Relaxed structures: Fm-3m TiC(100) on Fd-3m Si(100)

8 cells of TiC(100) on 5 of Si(100), with [010] along [01-3]; the film is strained by −0.8% and −0.8% in the plane and +0.5% along its normal. The learned potential PET-MAD placed the film on the substrate, for up to three pairs of terminations. DFT then relaxed up to 6 Å on each side of the interface, with the rest of the substrate held and the rest of the film rigid, and the same atoms of each slab alone.

The strained slab of Fm-3m TiC(100) alone (48 C and 48 Ti atoms), relaxed in r2SCAN+rVV10:
96
Lattice="3.8403 7.6806 0 -7.6806 3.8403 0 0 0 24" pbc="T T F"
C 0.6 2.068 6.57
C -3.241 3.988 6.57
C -0.36 4.948 6.57
C 2.52 5.908 6.57
C -4.201 6.869 6.57
C -1.32 7.829 6.57
C 1.56 8.789 6.57
C -2.28 10.709 6.57
Ti -1.32 3.028 6.665
Ti 1.56 3.988 6.665
Ti -5.161 4.949 6.665
Ti -2.28 5.909 6.665
Ti 0.6 6.869 6.665
Ti 3.48 7.829 6.665
Ti -3.241 8.789 6.665
Ti -0.36 9.749 6.665
C -1.32 3.028 8.746
C 1.56 3.988 8.746
C -5.16 4.948 8.746
C -2.28 5.908 8.746
C 0.6 6.868 8.746
C 3.48 7.829 8.746
C -3.24 8.789 8.746
C -0.36 9.749 8.746
Ti 0.6 2.068 8.769
Ti -3.241 3.988 8.769
Ti -0.36 4.949 8.769
Ti 2.52 5.909 8.769
Ti -4.201 6.869 8.769
Ti -1.32 7.829 8.769
Ti 1.56 8.789 8.769
Ti -2.281 10.709 8.769
C 0.6 2.068 10.909
Ti -1.32 3.028 10.924
C -3.24 3.988 10.909
Ti 1.56 3.988 10.924
Ti -5.16 4.948 10.924
C -0.36 4.948 10.909
Ti -2.28 5.908 10.924
C 2.52 5.908 10.909
C -4.2 6.868 10.909
Ti 0.6 6.868 10.924
C -1.32 7.828 10.909
Ti 3.48 7.828 10.924
Ti -3.24 8.788 10.924
C 1.56 8.788 10.909
Ti -0.36 9.749 10.924
C -2.28 10.709 10.909
Ti 0.599 2.069 13.082
C -1.319 3.027 13.09
Ti -3.241 3.989 13.082
C 1.561 3.987 13.09
C -5.159 4.947 13.09
Ti -0.361 4.949 13.082
C -2.279 5.907 13.09
Ti 2.52 5.909 13.082
Ti -4.201 6.869 13.082
C 0.601 6.867 13.09
Ti -1.321 7.829 13.082
C 3.481 7.827 13.09
C -3.239 8.787 13.09
Ti 1.56 8.79 13.082
C -0.359 9.747 13.09
Ti -2.281 10.71 13.082
Ti -1.321 3.029 15.233
Ti 1.559 3.989 15.233
Ti -5.161 4.949 15.233
Ti -2.281 5.909 15.233
Ti 0.599 6.869 15.233
Ti 3.479 7.829 15.233
Ti -3.241 8.789 15.233
Ti -0.361 9.749 15.233
C 0.6 2.067 15.25
C -3.241 3.987 15.25
C -0.36 4.947 15.25
C 2.52 5.907 15.25
C -4.201 6.867 15.25
C -1.32 7.827 15.25
C 1.56 8.787 15.25
C -2.281 10.708 15.25
Ti 0.6 2.068 17.329
Ti -3.241 3.988 17.329
Ti -0.361 4.948 17.329
Ti 2.52 5.908 17.329
Ti -4.201 6.868 17.329
Ti -1.321 7.828 17.329
Ti 1.56 8.788 17.329
Ti -2.281 10.708 17.329
C -1.32 3.028 17.433
C 1.56 3.988 17.433
C -5.16 4.948 17.433
C -2.28 5.908 17.433
C 0.6 6.868 17.433
C 3.48 7.828 17.433
C -3.24 8.789 17.433
C -0.36 9.749 17.433
